Relaxed structures from a DFT study of the Σ9 (552)/(-1-12)[1-10] asymmetric tilt grain boundary in fcc Cu

They can include metastable forms and reference structures, such as a clean host or a free molecule. Learned potentials proposed many of the starting structures, and made any amorphous part.

One form of the boundary (Cu122), relaxed in r2SCAN:
122
Lattice="2.5284 0 0 0 18.5796 0.0018 0 9.0963 30.0255" pbc="T T T"
Cu 1.896 6.571 0.011
Cu 0.632 1.034 0.335
Cu 1.896 14.102 0.724
Cu 0.632 8.597 0.835
Cu 1.896 3.102 0.977
Cu 0.632 16.193 1.424
Cu 0.632 5.187 1.668
Cu 1.896 10.615 1.663
Cu 1.896 18.266 2.084
Cu 0.632 12.72 2.405
Cu 1.896 7.217 2.503
Cu 0.632 1.778 2.757
Cu 1.896 14.826 3.132
Cu 1.896 3.825 3.354
Cu 0.632 9.185 3.359
Cu 0.632 16.918 3.867
Cu 0.632 5.789 4.091
Cu 1.896 11.307 4.055
Cu 1.896 19.033 4.448
Cu 0.632 13.436 4.816
Cu 0.632 2.872 5.237
Cu 1.896 7.699 5.163
Cu 1.896 15.493 5.557
Cu 0.632 9.867 5.713
Cu 0.632 17.668 6.32
Cu 0.632 5.712 6.436
Cu 1.896 12.013 6.417
Cu 1.896 19.833 6.653
Cu 1.896 3.767 7.319
Cu 0.632 7.959 7.435
Cu 0.632 14.013 7.379
Cu 1.896 10.041 7.836
Cu 1.896 16.111 7.874
Cu 1.896 6.104 8.572
Cu 0.632 20.566 8.56
Cu 1.896 18.448 8.743
Cu 1.896 12.344 8.835
Cu 0.632 4.229 9.544
Cu 1.896 8.302 9.751
Cu 0.632 10.429 9.873
Cu 1.896 14.537 9.914
Cu 0.632 16.646 9.894
Cu 1.896 20.899 10.575
Cu 0.632 6.404 10.794
Cu 0.632 12.667 11.019
Cu 0.632 18.864 11.058
Cu 1.896 4.448 11.751
Cu 1.896 10.68 11.904
Cu 1.896 16.899 11.929
Cu 0.632 8.565 12.079
Cu 0.632 14.806 12.269
Cu 0.632 20.99 12.667
Cu 1.896 6.574 13.01
Cu 1.896 12.813 13.219
Cu 1.896 18.969 13.359
Cu 0.632 4.527 13.926
Cu 0.632 10.76 13.952
Cu 0.632 16.914 13.997
Cu 1.896 8.67 14.394
Cu 1.896 14.85 14.569
Cu 1.896 21.042 14.821
Cu 0.632 6.637 15.203
Cu 0.632 12.829 15.455
Cu 0.632 19.009 15.631
Cu 1.896 10.764 16.028
Cu 1.896 16.919 16.072
Cu 1.896 23.152 16.099
Cu 0.632 8.71 16.665
Cu 0.632 14.866 16.805
Cu 0.632 21.105 17.014
Cu 1.896 6.689 17.358
Cu 1.896 12.873 17.755
Cu 1.896 19.114 17.945
Cu 0.632 10.78 18.096
Cu 0.632 16.998 18.121
Cu 0.632 23.231 18.274
Cu 1.896 8.815 18.966
Cu 1.896 15.012 19.005
Cu 1.896 21.275 19.231
Cu 0.632 6.78 19.449
Cu 1.896 11.033 20.13
Cu 0.632 13.142 20.111
Cu 1.896 17.25 20.152
Cu 0.632 19.377 20.274
Cu 1.896 23.45 20.481
Cu 0.632 15.334 21.19
Cu 0.632 9.231 21.281
Cu 1.896 7.113 21.464
Cu 0.632 21.575 21.452
Cu 0.632 11.567 22.15
Cu 0.632 17.638 22.188
Cu 1.896 13.666 22.646
Cu 1.896 19.719 22.59
Cu 0.632 23.912 22.706
Cu 0.632 7.846 23.372
Cu 0.632 15.666 23.608
Cu 1.896 21.967 23.589
Cu 1.896 10.011 23.704
Cu 1.896 17.812 24.312
Cu 0.632 12.186 24.468
Cu 1.896 24.806 24.787
Cu 0.632 19.98 24.862
Cu 1.896 14.243 25.208
Cu 0.632 8.646 25.577
Cu 1.896 21.89 25.934
Cu 0.632 16.372 25.97
Cu 1.896 10.761 26.158
Cu 1.896 18.493 26.666
Cu 0.632 23.854 26.671
Cu 0.632 12.853 26.893
Cu 1.896 25.9 27.268
Cu 0.632 20.462 27.521
Cu 1.896 14.959 27.62
Cu 0.632 9.413 27.941
Cu 0.632 17.064 28.361
Cu 1.896 22.492 28.357
Cu 1.896 11.486 28.6
Cu 0.632 24.576 29.048
Cu 1.896 19.082 29.189
Cu 0.632 13.576 29.3
Cu 1.896 26.645 29.69
Cu 0.632 21.108 30.014
